Relaxed point defects in LiGd (P4/nmm)

Each is one defect in a periodic cell, named by the atoms that it adds and removes. Nearby atoms may have rearranged, and its site needn't be the most stable one. Unless it was free, the lattice is the bulk crystal's, which may come from another functional.

One Gd vacancy (Gd31Li32, net moment 7.8 μB), relaxed in r2SCAN:
63
Lattice="7.3919 7.3919 0 14.7839 0 0 14.7839 14.7839 -15.9337" pbc="T T T"
Li 15.708 15.708 -15.327
Li 23.1 15.708 -15.261
Li 19.373 15.708 -15.242
Li 26.826 15.708 -15.242
Li 19.404 19.404 -15.231
Li 23.1 19.434 -15.242
Li 26.796 19.404 -15.231
Li 30.492 19.373 -15.242
Gd 21.236 13.844 -13.154
Gd 24.964 13.844 -13.154
Gd 21.236 17.572 -13.154
Gd 24.964 17.572 -13.154
Gd 13.9 13.9 -13.044
Gd 17.516 13.9 -13.044
Gd 17.516 17.516 -13.044
Gd 28.684 17.516 -13.044
Gd 12.012 12.012 -10.779
Gd 15.708 11.965 -10.792
Gd 19.404 12.012 -10.779
Gd 23.1 12.059 -10.792
Gd 19.451 15.708 -10.792
Gd 23.1 15.708 -10.816
Gd 26.749 15.708 -10.792
Li 10.03 10.03 -8.781
Li 21.386 10.03 -8.781
Li 13.994 13.994 -8.781
Li 17.422 13.994 -8.781
Li 13.877 10.147 -8.655
Li 17.539 10.147 -8.655
Li 21.269 13.877 -8.655
Li 24.931 13.877 -8.655
Li 12.012 12.012 -7.396
Li 19.404 12.012 -7.396
Li 12 8.316 -7.324
Li 15.708 8.316 -7.304
Li 19.415 8.316 -7.324
Li 15.708 12.023 -7.324
Li 23.1 12 -7.324
Li 8.316 8.316 -7.22
Gd 6.466 6.466 -5.198
Gd 10.166 6.466 -5.198
Gd 13.863 6.471 -5.163
Gd 17.553 6.471 -5.163
Gd 10.166 10.166 -5.198
Gd 13.863 10.161 -5.163
Gd 17.553 10.161 -5.163
Gd 21.25 10.166 -5.198
Gd 4.62 4.62 -2.796
Gd 8.316 4.636 -2.8
Gd 12.012 4.62 -2.796
Gd 15.708 4.604 -2.8
Gd 8.316 8.316 -2.83
Gd 11.996 8.316 -2.8
Gd 15.708 8.316 -2.801
Gd 19.419 8.316 -2.8
Li 6.476 2.764 -0.669
Li 10.156 2.764 -0.669
Li 13.868 6.476 -0.669
Li 17.548 6.476 -0.669
Li 2.78 2.78 -0.627
Li 13.852 2.78 -0.627
Li 6.46 6.46 -0.627
Li 10.172 6.46 -0.627

One Li vacancy (Gd32Li31, net moment 0.1 μB), relaxed in r2SCAN:
63
Lattice="7.3919 7.3919 0 14.7839 0 0 14.7839 14.7839 -15.9337" pbc="T T T"
Li 19.502 15.708 -15.271
Li 23.1 15.708 -15.252
Li 26.697 15.708 -15.271
Li 23.1 19.305 -15.271
Li 19.404 19.404 -15.272
Li 26.796 19.404 -15.272
Li 30.492 19.502 -15.271
Gd 21.241 13.849 -13.129
Gd 24.958 13.849 -13.129
Gd 13.891 13.891 -13.134
Gd 17.524 13.891 -13.134
Gd 17.524 17.524 -13.134
Gd 28.675 17.524 -13.134
Gd 21.241 17.566 -13.129
Gd 24.958 17.566 -13.129
Gd 12.012 12.012 -10.771
Gd 15.708 12.017 -10.759
Gd 19.404 12.012 -10.771
Gd 23.1 12.007 -10.759
Gd 19.399 15.708 -10.759
Gd 23.1 15.708 -10.765
Gd 26.801 15.708 -10.759
Gd 15.708 15.708 -10.701
Li 10.169 10.169 -8.622
Li 13.857 10.167 -8.627
Li 17.558 10.167 -8.627
Li 21.246 10.169 -8.622
Li 13.854 13.854 -8.622
Li 17.561 13.854 -8.622
Li 21.249 13.857 -8.627
Li 24.95 13.857 -8.627
Li 8.316 8.316 -7.291
Li 12.017 8.316 -7.314
Li 15.708 8.316 -7.315
Li 19.399 8.316 -7.314
Li 12.012 12.012 -7.322
Li 15.708 12.007 -7.314
Li 19.404 12.012 -7.322
Li 23.1 12.017 -7.314
Gd 6.456 6.456 -5.196
Gd 10.176 6.456 -5.196
Gd 13.858 6.466 -5.173
Gd 17.558 6.466 -5.173
Gd 10.176 10.176 -5.196
Gd 13.858 10.166 -5.173
Gd 17.558 10.166 -5.173
Gd 21.24 10.176 -5.196
Gd 8.316 8.316 -2.869
Gd 4.62 4.62 -2.772
Gd 8.316 4.635 -2.809
Gd 12.012 4.62 -2.772
Gd 15.708 4.605 -2.809
Gd 11.997 8.316 -2.809
Gd 15.708 8.316 -2.792
Gd 19.419 8.316 -2.809
Li 6.474 2.766 -0.678
Li 10.158 2.766 -0.678
Li 13.866 6.474 -0.678
Li 17.55 6.474 -0.678
Li 2.67 2.67 -0.595
Li 13.962 2.67 -0.595
Li 6.57 6.57 -0.595
Li 10.062 6.57 -0.595
